Relaxed structures: In0.125Ga0.875As/Al0.0625Ga0.9375As0.625Sb0.375 on GaAs(001)

Each layer is strained to the substrate's lattice, and an alloy is one quasirandom cell.

Bulk Al0.0625Ga0.9375As0.625Sb0.375, strained in its (001) plane (1 Al, 10 As, 15 Ga and 6 Sb atoms), relaxed in r2SCAN+rVV10:
32
Lattice="7.9917 0 0 0 7.9917 0 0 0 11.9515" pbc="T T T"
Ga 4.07 0.002 0.621
Ga 4.073 3.994 0.616
Al 7.881 0.123 0.721
Ga 7.9 3.886 0.718
Sb 2.02 0.042 2.202
As 5.947 0.038 2.188
Sb 2.025 3.954 2.199
As 5.953 3.96 2.176
Ga 5.986 5.991 3.561
Ga 5.898 2.002 3.677
Ga 1.99 5.993 3.741
Ga 2.119 1.998 3.865
As 4.053 1.998 5.29
Sb 7.962 1.998 5.282
Sb 4.034 5.991 5.268
Sb 7.942 5.994 5.279
Ga 4.017 0.094 6.798
Ga 4.015 3.899 6.798
Ga 7.982 0.002 6.91
Ga 7.982 3.994 6.91
As 2.038 0.029 8.268
As 5.963 0.03 8.27
As 2.038 3.965 8.266
As 5.96 3.964 8.266
Ga 5.901 5.99 9.616
Ga 2.007 1.999 9.748
Ga 5.985 2 9.711
Ga 2.105 5.991 9.656
As 7.962 1.998 11.14
As 4.032 5.994 11.149
As 4.024 1.997 11.154
Sb 7.972 5.992 11.158

A superlattice of the two layers (2 Al, 37 As, 42 Ga, 4 In and 11 Sb atoms), relaxed in r2SCAN:
96
Lattice="7.9917 0 0 0 7.9917 0 0 0 35.2003" pbc="T T T"
Ga 3.999 0.049 0.746
Ga 4.001 3.952 0.743
Ga 7.99 4.016 0.8
In 0.003 7.972 0.822
As 2.014 3.987 2.204
As 5.981 4.08 2.159
As 2.111 0.018 2.295
As 5.88 7.904 2.251
Ga 2.018 2.021 3.684
In 5.985 2.02 3.699
Ga 2.037 5.979 3.656
Ga 5.958 5.97 3.682
As 0.007 5.992 5.055
As 3.991 5.975 5.118
As 0.099 1.999 5.17
As 3.905 2.009 5.197
Ga 0.017 4.02 6.522
Ga 3.98 4.008 6.544
Ga 0.016 7.967 6.521
Ga 3.979 7.973 6.539
As 2.006 4.011 7.934
As 5.986 3.999 7.915
As 5.996 7.99 7.932
As 1.994 7.978 7.951
Ga 2.009 2.011 9.329
Ga 5.978 2.011 9.339
Ga 2.008 5.983 9.329
Ga 5.975 5.982 9.339
As 0.006 2.085 10.703
As 0.015 5.914 10.681
As 3.985 1.994 10.783
As 3.97 5.998 10.757
Ga 0.033 4.014 12.173
Ga 3.967 4.014 12.177
In 0.035 7.983 12.201
Ga 3.961 7.973 12.195
As 5.998 4.088 13.511
As 5.897 7.89 13.62
As 2 4 13.653
As 2.092 0.003 13.76
In 5.973 2.025 15.04
Ga 2.027 2.027 15.125
Ga 2.009 5.97 15.127
Ga 5.983 5.957 15.053
As 4.033 5.963 16.512
As 7.955 5.983 16.507
As 0.059 2.001 16.557
As 3.943 2.019 16.609
Al 7.901 0 17.925
Ga 4.055 7.963 17.926
Ga 4.06 4.018 17.971
Ga 7.925 3.989 17.951
As 5.978 0.018 19.417
As 5.99 3.977 19.433
Sb 2 4.001 19.498
Sb 1.996 7.989 19.47
Ga 5.994 5.996 20.812
Ga 5.939 1.994 20.896
Ga 2.104 1.991 21.085
Ga 1.987 6.003 21.057
As 4.062 1.994 22.483
Sb 7.971 1.993 22.523
Sb 4.054 5.992 22.521
Sb 7.925 5.996 22.544
Ga 4.025 0.106 24.015
Ga 4.02 3.885 24.011
Ga 7.981 0.006 24.145
Ga 7.979 3.987 24.142
As 2.04 0.032 25.474
As 5.964 0.035 25.485
As 2.041 3.961 25.475
As 5.958 3.96 25.484
Ga 5.912 5.993 26.818
Ga 2.004 1.996 26.946
Ga 5.988 1.997 26.911
Ga 2.105 5.993 26.851
As 4.023 1.987 28.325
As 7.958 1.998 28.331
As 4.032 6.005 28.327
Sb 7.978 5.993 28.364
Ga 4.065 3.991 29.699
Ga 4.058 0.007 29.751
Al 7.87 0.133 29.863
Ga 7.89 3.878 29.86
As 5.929 0.046 31.315
Sb 2.017 0.07 31.329
Sb 2.047 3.931 31.288
As 5.914 3.956 31.273
Ga 5.944 5.979 32.648
Ga 5.861 2.018 32.792
Ga 2.002 5.979 32.788
Ga 2.163 2.017 33.003
Sb 7.957 2.076 34.322
Sb 7.944 5.917 34.27
Sb 4.001 5.996 34.362
As 4.066 2.001 34.482
